Relaxed crystal structures

Mn(SO4)(OH) (C2/c), relaxed in PBE+U:
{"group": "C2/c", "cell": {"a": 7.359, "b": 7.912, "c": 7.171, "beta": 115.62}, "sites": [["Mn", "4b", 0, 0.5, 0], ["S", "4e", 0, 0.1682, 0.25], ["O", "4e", 0, 0.5958, 0.25], ["O", "8f", 0.0841, 0.2812, 0.1337], ["O", "8f", 0.1671, 0.0651, 0.3946], ["H", "4e", 0, 0.719, 0.25]]}

MnFeO2(OH)2 (Fdd2), relaxed in PBE+U:
{"group": "Fdd2", "cell": {"a": 8.95, "b": 10.361, "c": 6}, "sites": [["Mn", "8a", 0, 0, 0], ["Fe", "8a", 0, 0, 0.4732], ["O", "16b", 0.1222, 0.1897, 0.9988], ["O", "16b", 0.124, 0.1764, 0.4866], ["H", "16b", 0.0266, 0.2436, 0.997]]}
